Relaxed structures from a DFT study of the reaction Hf* + 2 BCl3(g) → [2 B in Hf's place, with 2 Cl adsorbed]* + HfCl4(g) at a top Hf atom (originally bonded to 5 O) on bare amorphous HfO2

They can include metastable forms and reference structures, such as a clean host or a free molecule. Learned potentials proposed many of the starting structures, and made any amorphous part.

A slab (B2Cl2H6Hf27O59), relaxed in r2SCAN+rVV10 with the first 49 atoms held:
96
Lattice="11.0452 0 0 -0.3012 10.8186 0 0 0 30" pbc="T T F"
H 3.936 6.808 6
O 4.147 7.473 6.655
H 0.503 1.544 7.021
H 2.618 3.776 7.005
O 1.034 0.885 7.479
O 1.971 3.436 7.627
H 6.892 8.544 7.691
O 1.544 9.102 7.87
O 9.528 8.735 8.066
Hf 3.057 7.979 8.209
H 4.377 10.627 8.22
O 2.018 6.307 8.3
O 4.565 9.685 8.312
O 6.901 8.257 8.61
Hf -0.088 9.996 8.559
O 10.165 4.413 8.75
Hf 2.333 1.742 8.914
O 4.261 1.958 8.916
Hf 1.026 4.792 8.981
H 6.879 6.044 8.958
O 9.872 0.572 9.287
O 6.962 5.309 9.578
O 7.571 2.533 9.751
Hf 8.725 8.243 9.782
O 1.72 0.124 9.932
Hf 5.617 9.168 10.042
O 1.548 3.061 10.13
Hf 8.717 4.309 10.109
O 3.958 7.954 10.117
Hf 5.618 2.347 10.356
O 9.403 6.454 10.389
O 10.53 9.066 10.431
O 5.564 0.263 10.567
Hf 8.797 1.012 10.78
O 7.66 9.826 10.836
O 0.983 5.385 10.872
O 5.046 4.194 10.951
O 6.887 7.56 10.973
O 9.74 2.813 11.216
Hf 6.206 5.764 11.69
O 1.466 8.172 11.661
Hf 0.733 10.249 11.7
Hf -0.152 6.857 11.828
Hf 0.517 3.438 11.92
O 7.726 4.499 11.956
O 4.279 2.079 12.061
O 6.846 1.814 12.203
Hf 3.387 7.977 12.179
O 5.192 9.052 12.168
O 9.979 0.17 12.269
O 4.166 6.141 12.312
O 1.035 1.457 12.411
O 10.351 5.029 12.616
O 2.857 10.138 12.631
Hf 5.21 0.327 12.653
O 9.327 8.153 12.739
Hf 7.339 8.711 12.743
Hf 3.971 3.975 12.766
O 2.024 4.131 13.119
O 6.723 6.9 13.434
Hf 7.505 3.173 13.601
O 5.781 4.445 13.626
O 6.674 10.459 13.587
O 0.276 7.01 13.845
O 0.54 9.858 13.757
Hf 10.722 1.026 13.986
O -0.06 3.076 14.199
O 8.744 1.65 14.342
O 3.191 8.03 14.296
O 4.494 0.319 14.561
O 8.461 4.749 14.646
Hf 10.49 5.301 14.631
Hf 10.153 8.534 14.674
Hf 2.443 10.057 14.719
O 3.732 3.199 14.75
O 7.948 8.687 14.899
O 6.313 2.535 15.137
O 1.573 1.017 15.155
Hf 1.76 3.371 15.17
Hf 7.613 6.519 15.202
O 3.88 5.905 15.307
B 3.781 7.215 15.259
Hf 7.68 10.787 15.265
O 9.688 10.473 15.383
O 9.559 6.84 15.694
Hf 5.195 4.316 15.794
O 0.947 4.96 15.832
Hf 5.109 1.318 16.301
Cl 1.031 8.722 16.428
B 2.172 1.245 16.456
O 6.47 5.68 16.462
Cl 4.571 8.279 16.535
O 6.71 0.264 16.711
O 3.195 0.369 16.691
O 1.863 2.418 16.988
O 4.864 3.031 17.225

A slab (B2Cl2H6Hf27O59), relaxed in r2SCAN+rVV10 with the first 49 atoms held:
96
Lattice="11.0452 0 0 -0.3012 10.8186 0 0 0 30" pbc="T T F"
H 3.936 6.808 6
O 4.147 7.473 6.655
H 0.503 1.544 7.021
H 2.618 3.776 7.005
O 1.034 0.885 7.479
O 1.971 3.436 7.627
H 6.892 8.544 7.691
O 1.544 9.102 7.87
O 9.528 8.735 8.066
Hf 3.057 7.979 8.209
H 4.377 10.627 8.22
O 2.018 6.307 8.3
O 4.565 9.685 8.312
O 6.901 8.257 8.61
Hf -0.088 9.996 8.559
O 10.165 4.413 8.75
Hf 2.333 1.742 8.914
O 4.261 1.958 8.916
Hf 1.026 4.792 8.981
H 6.879 6.044 8.958
O 9.872 0.572 9.287
O 6.962 5.309 9.578
O 7.571 2.533 9.751
Hf 8.725 8.243 9.782
O 1.72 0.124 9.932
Hf 5.617 9.168 10.042
O 1.548 3.061 10.13
Hf 8.717 4.309 10.109
O 3.958 7.954 10.117
Hf 5.618 2.347 10.356
O 9.403 6.454 10.389
O 10.53 9.066 10.431
O 5.564 0.263 10.567
Hf 8.797 1.012 10.78
O 7.66 9.826 10.836
O 0.983 5.385 10.872
O 5.046 4.194 10.951
O 6.887 7.56 10.973
O 9.74 2.813 11.216
Hf 6.206 5.764 11.69
O 1.466 8.172 11.661
Hf 0.733 10.249 11.7
Hf -0.152 6.857 11.828
Hf 0.517 3.438 11.92
O 7.726 4.499 11.956
O 4.279 2.079 12.061
O 6.846 1.814 12.203
Hf 3.387 7.977 12.179
O 5.192 9.052 12.168
O 9.984 0.203 12.271
O 4.181 6.113 12.324
O 1.019 1.512 12.442
O 2.816 10.25 12.497
Hf 5.171 0.311 12.639
O 10.323 5.01 12.624
Hf 3.981 3.958 12.737
O 9.325 8.147 12.732
Hf 7.331 8.711 12.731
O 2.032 4.161 13.173
O 6.741 6.873 13.411
O 6.703 10.475 13.537
Hf 7.46 3.137 13.604
O 5.737 4.407 13.69
O 0.495 9.859 13.738
O 0.24 6.949 13.871
Hf 10.733 1.046 14.008
O 3.175 8.224 14.171
O 8.774 1.69 14.34
O -0.027 3.142 14.321
O 4.534 0.18 14.555
O 3.794 2.959 14.637
Hf 10.419 5.245 14.615
Hf 2.447 9.937 14.613
O 8.42 4.731 14.663
Hf 10.117 8.514 14.676
O 7.906 8.668 14.893
O 6.324 2.372 15.137
O 1.564 1.093 15.151
Hf 1.895 3.312 15.155
Hf 7.521 6.496 15.194
Hf 7.664 10.8 15.225
O 9.654 10.463 15.356
O 9.493 6.798 15.675
Hf 5.101 4.114 15.862
O 0.891 5.001 16.044
O 3.169 4.942 16.085
Hf 5.109 1.119 16.299
O 6.204 5.704 16.339
B 2.199 1.205 16.441
Cl 0.945 8.736 16.41
O 6.688 0.053 16.704
O 3.172 0.269 16.664
B 2.047 5.396 16.705
O 1.991 2.4 17.002
O 4.961 2.821 17.279
Cl 2.037 6.145 18.274

A slab (B2Cl2H6Hf27O59), relaxed in r2SCAN+rVV10 with the first 49 atoms held:
96
Lattice="11.0452 0 0 -0.3012 10.8186 0 0 0 30" pbc="T T F"
H 3.936 6.808 6
O 4.147 7.473 6.655
H 0.503 1.544 7.021
H 2.618 3.776 7.005
O 1.034 0.885 7.479
O 1.971 3.436 7.627
H 6.892 8.544 7.691
O 1.544 9.102 7.87
O 9.528 8.735 8.066
Hf 3.057 7.979 8.209
H 4.377 10.627 8.22
O 2.018 6.307 8.3
O 4.565 9.685 8.312
O 6.901 8.257 8.61
Hf -0.088 9.996 8.559
O 10.165 4.413 8.75
Hf 2.333 1.742 8.914
O 4.261 1.958 8.916
Hf 1.026 4.792 8.981
H 6.879 6.044 8.958
O 9.872 0.572 9.287
O 6.962 5.309 9.578
O 7.571 2.533 9.751
Hf 8.725 8.243 9.782
O 1.72 0.124 9.932
Hf 5.617 9.168 10.042
O 1.548 3.061 10.13
Hf 8.717 4.309 10.109
O 3.958 7.954 10.117
Hf 5.618 2.347 10.356
O 9.403 6.454 10.389
O 10.53 9.066 10.431
O 5.564 0.263 10.567
Hf 8.797 1.012 10.78
O 7.66 9.826 10.836
O 0.983 5.385 10.872
O 5.046 4.194 10.951
O 6.887 7.56 10.973
O 9.74 2.813 11.216
Hf 6.206 5.764 11.69
O 1.466 8.172 11.661
Hf 0.733 10.249 11.7
Hf -0.152 6.857 11.828
Hf 0.517 3.438 11.92
O 7.726 4.499 11.956
O 4.279 2.079 12.061
O 6.846 1.814 12.203
Hf 3.387 7.977 12.179
O 5.192 9.052 12.168
O 9.978 0.141 12.245
O 0.972 1.491 12.346
O 4.178 6.128 12.428
O 2.828 10.2 12.511
Hf 5.107 0.291 12.652
O 10.31 5.095 12.666
Hf 3.985 3.952 12.816
O 9.447 8.058 12.806
Hf 7.344 8.701 12.762
O 2.025 4.031 13.156
O 6.891 6.79 13.346
O 6.613 10.458 13.541
Hf 7.52 3.102 13.552
O 5.784 4.255 13.744
O 0.463 9.834 13.777
Hf 10.75 1.01 13.985
O 0.649 6.841 14.074
O 8.83 1.687 14.224
O 10.94 3.126 14.292
O 3.362 8.396 14.253
O 4.397 0.515 14.553
Hf 10.181 5.129 14.625
O 8.271 4.637 14.735
Hf 10.029 8.575 14.768
O 7.878 8.733 14.838
Hf 2.347 10.214 14.824
O 3.699 3.487 14.918
O 1.588 1.187 14.994
B 1.554 6.22 14.979
B 3.888 7.321 14.996
Hf 7.889 0.09 15.206
O 6.542 2.105 15.208
O 2.889 6.358 15.235
Hf 1.772 3.172 15.27
Hf 7.175 6.514 15.311
O 5.166 7.22 15.329
O 9.588 10.492 15.369
O 9.318 6.781 15.52
O 0.964 5.141 15.632
Hf 5.457 3.651 15.932
Hf 4.989 0.627 16.501
Cl 0.768 8.635 16.505
O 6.444 5.209 16.576
O 3.141 10.286 16.634
O 6.426 10.589 16.73
O 4.833 2.412 17.288
Cl 1.492 2.907 17.603

A slab (B2Cl2H6Hf27O59), relaxed in r2SCAN+rVV10 with the first 49 atoms held:
96
Lattice="11.0452 0 0 -0.3012 10.8186 0 0 0 30" pbc="T T F"
H 3.936 6.808 6
O 4.147 7.473 6.655
H 0.503 1.544 7.021
H 2.618 3.776 7.005
O 1.034 0.885 7.479
O 1.971 3.436 7.627
H 6.892 8.544 7.691
O 1.544 9.102 7.87
O 9.528 8.735 8.066
Hf 3.057 7.979 8.209
H 4.377 10.627 8.22
O 2.018 6.307 8.3
O 4.565 9.685 8.312
O 6.901 8.257 8.61
Hf -0.088 9.996 8.559
O 10.165 4.413 8.75
Hf 2.333 1.742 8.914
O 4.261 1.958 8.916
Hf 1.026 4.792 8.981
H 6.879 6.044 8.958
O 9.872 0.572 9.287
O 6.962 5.309 9.578
O 7.571 2.533 9.751
Hf 8.725 8.243 9.782
O 1.72 0.124 9.932
Hf 5.617 9.168 10.042
O 1.548 3.061 10.13
Hf 8.717 4.309 10.109
O 3.958 7.954 10.117
Hf 5.618 2.347 10.356
O 9.403 6.454 10.389
O 10.53 9.066 10.431
O 5.564 0.263 10.567
Hf 8.797 1.012 10.78
O 7.66 9.826 10.836
O 0.983 5.385 10.872
O 5.046 4.194 10.951
O 6.887 7.56 10.973
O 9.74 2.813 11.216
Hf 6.206 5.764 11.69
O 1.466 8.172 11.661
Hf 0.733 10.249 11.7
Hf -0.152 6.857 11.828
Hf 0.517 3.438 11.92
O 7.726 4.499 11.956
O 4.279 2.079 12.061
O 6.846 1.814 12.203
Hf 3.387 7.977 12.179
O 5.192 9.052 12.168
O 9.973 0.206 12.249
O 1.026 1.503 12.359
O 4.202 6.13 12.381
O 2.843 10.16 12.538
Hf 5.108 0.291 12.662
O 10.378 5.086 12.707
Hf 4.026 3.945 12.752
O 9.352 8.109 12.773
Hf 7.342 8.705 12.766
O 2.079 4.118 13.22
O 6.748 6.844 13.429
O 6.67 10.466 13.55
Hf 7.502 3.098 13.591
O 5.778 4.32 13.712
O 0.413 9.948 13.724
O 0.387 7.033 13.881
Hf 10.759 1.047 13.987
O 0.034 3.147 14.141
O 2.678 8.002 14.195
O 8.837 1.715 14.303
O 4.463 0.155 14.578
O 3.853 2.871 14.559
O 8.521 4.699 14.64
Hf 10.49 5.199 14.702
Hf 10.081 8.6 14.72
B 1.5 7.451 14.841
O 7.891 8.661 14.894
Hf 2.261 10.063 14.882
O 1.597 1.168 15.101
Hf 1.956 3.123 15.065
Hf 7.909 0.068 15.238
O 6.483 2.207 15.197
Hf 7.535 6.397 15.2
O 9.616 10.495 15.402
O 1.67 6.123 15.499
O 9.533 6.778 15.636
O 0.922 8.48 15.683
Hf 5.221 3.714 15.887
O 3.19 4.541 16.251
O 6.286 5.4 16.284
B 2.727 5.806 16.315
Hf 4.921 0.595 16.486
O 3.02 10.318 16.704
O 6.392 10.612 16.732
Cl 0.202 3.919 16.848
O 4.732 2.399 17.24
Cl 3.475 7.019 17.343

A slab (B2Cl2H6Hf27O59), relaxed in r2SCAN+rVV10 with the first 49 atoms held:
96
Lattice="11.0452 0 0 -0.3012 10.8186 0 0 0 30" pbc="T T F"
H 3.936 6.808 6
O 4.147 7.473 6.655
H 0.503 1.544 7.021
H 2.618 3.776 7.005
O 1.034 0.885 7.479
O 1.971 3.436 7.627
H 6.892 8.544 7.691
O 1.544 9.102 7.87
O 9.528 8.735 8.066
Hf 3.057 7.979 8.209
H 4.377 10.627 8.22
O 2.018 6.307 8.3
O 4.565 9.685 8.312
O 6.901 8.257 8.61
Hf -0.088 9.996 8.559
O 10.165 4.413 8.75
Hf 2.333 1.742 8.914
O 4.261 1.958 8.916
Hf 1.026 4.792 8.981
H 6.879 6.044 8.958
O 9.872 0.572 9.287
O 6.962 5.309 9.578
O 7.571 2.533 9.751
Hf 8.725 8.243 9.782
O 1.72 0.124 9.932
Hf 5.617 9.168 10.042
O 1.548 3.061 10.13
Hf 8.717 4.309 10.109
O 3.958 7.954 10.117
Hf 5.618 2.347 10.356
O 9.403 6.454 10.389
O 10.53 9.066 10.431
O 5.564 0.263 10.567
Hf 8.797 1.012 10.78
O 7.66 9.826 10.836
O 0.983 5.385 10.872
O 5.046 4.194 10.951
O 6.887 7.56 10.973
O 9.74 2.813 11.216
Hf 6.206 5.764 11.69
O 1.466 8.172 11.661
Hf 0.733 10.249 11.7
Hf -0.152 6.857 11.828
Hf 0.517 3.438 11.92
O 7.726 4.499 11.956
O 4.279 2.079 12.061
O 6.846 1.814 12.203
Hf 3.387 7.977 12.179
O 5.192 9.052 12.168
O 9.975 0.145 12.246
O 1.009 1.46 12.327
O 4.184 6.128 12.429
O 2.836 10.208 12.498
Hf 5.11 0.283 12.65
Hf 4.02 3.947 12.802
O 10.358 5.162 12.779
O 9.459 8.084 12.807
Hf 7.356 8.701 12.766
O 2.062 4.014 13.143
O 6.893 6.79 13.347
Hf 7.531 3.095 13.56
O 6.612 10.449 13.563
O 5.782 4.246 13.744
O 0.487 9.864 13.787
Hf 10.749 1.003 13.973
O -0.079 3.104 13.988
O 0.726 6.96 14.103
O 8.829 1.68 14.24
O 3.415 8.477 14.249
O 4.386 0.572 14.536
O 8.232 4.654 14.733
Hf 10.16 5.069 14.78
Hf 10.078 8.562 14.766
O 7.904 8.718 14.848
Hf 2.359 10.254 14.825
O 3.66 3.541 14.942
B 1.642 6.31 14.943
B 3.954 7.424 15.007
O 1.572 1.234 15.069
Hf 1.702 3.232 15.078
Hf 7.916 0.07 15.22
O 6.526 2.13 15.221
O 2.975 6.452 15.243
Hf 7.188 6.552 15.313
O 5.235 7.35 15.341
O 9.608 10.474 15.359
O 1.108 5.179 15.545
O 9.355 6.772 15.549
Hf 5.439 3.689 15.916
Hf 5.014 0.673 16.476
Cl 0.785 8.7 16.541
O 6.397 5.258 16.563
O 3.174 10.326 16.626
O 6.445 10.623 16.744
Cl 10.636 3.249 16.767
O 4.759 2.451 17.266

A slab (B2Cl2H6Hf27O59), relaxed in r2SCAN+rVV10 with the first 49 atoms held:
96
Lattice="11.0452 0 0 -0.3012 10.8186 0 0 0 30" pbc="T T F"
H 3.936 6.808 6
O 4.147 7.473 6.655
H 0.503 1.544 7.021
H 2.618 3.776 7.005
O 1.034 0.885 7.479
O 1.971 3.436 7.627
H 6.892 8.544 7.691
O 1.544 9.102 7.87
O 9.528 8.735 8.066
Hf 3.057 7.979 8.209
H 4.377 10.627 8.22
O 2.018 6.307 8.3
O 4.565 9.685 8.312
O 6.901 8.257 8.61
Hf -0.088 9.996 8.559
O 10.165 4.413 8.75
Hf 2.333 1.742 8.914
O 4.261 1.958 8.916
Hf 1.026 4.792 8.981
H 6.879 6.044 8.958
O 9.872 0.572 9.287
O 6.962 5.309 9.578
O 7.571 2.533 9.751
Hf 8.725 8.243 9.782
O 1.72 0.124 9.932
Hf 5.617 9.168 10.042
O 1.548 3.061 10.13
Hf 8.717 4.309 10.109
O 3.958 7.954 10.117
Hf 5.618 2.347 10.356
O 9.403 6.454 10.389
O 10.53 9.066 10.431
O 5.564 0.263 10.567
Hf 8.797 1.012 10.78
O 7.66 9.826 10.836
O 0.983 5.385 10.872
O 5.046 4.194 10.951
O 6.887 7.56 10.973
O 9.74 2.813 11.216
Hf 6.206 5.764 11.69
O 1.466 8.172 11.661
Hf 0.733 10.249 11.7
Hf -0.152 6.857 11.828
Hf 0.517 3.438 11.92
O 7.726 4.499 11.956
O 4.279 2.079 12.061
O 6.846 1.814 12.203
Hf 3.387 7.977 12.179
O 5.192 9.052 12.168
O 10.032 0.208 12.225
O 1.059 1.516 12.423
O 4.203 6.126 12.412
O 10.329 5.012 12.639
O 2.83 10.149 12.575
Hf 5.127 0.297 12.664
O 9.317 8.182 12.667
Hf 7.335 8.71 12.727
Hf 4.032 3.94 12.759
O 2.081 4.106 13.193
O 6.884 6.783 13.323
O 6.658 10.483 13.521
Hf 7.517 3.159 13.596
O 5.744 4.314 13.848
O 0.458 9.853 13.767
O 0.174 6.968 13.881
Hf 10.767 1.023 14.007
O 8.853 1.775 14.243
O -0.016 3.141 14.277
O 3.389 8.207 14.305
O 3.82 2.802 14.5
O 4.453 0.236 14.607
Hf 10.363 5.263 14.634
O 8.339 4.75 14.684
Hf 9.986 8.513 14.675
O 7.812 8.629 14.829
Hf 2.31 10.057 14.839
Hf 1.924 3.116 15.029
Hf 7.87 0.167 15.186
O 1.579 1.133 15.175
O 6.526 2.088 15.217
Hf 7.269 6.575 15.218
B 3.919 7.301 15.259
O 9.517 10.485 15.278
O 5.229 7.079 15.452
O 9.324 6.796 15.627
O 1.071 4.999 15.836
Hf 5.14 3.438 15.892
O 2.876 6.665 15.945
B 2.387 5.431 16.1
O 3.189 4.336 16.333
Hf 4.965 0.333 16.536
Cl 0.641 8.722 16.48
O 3.148 9.986 16.665
O 6.49 10.505 16.742
O 4.618 2.138 17.208
Cl 6.604 5.028 17.228
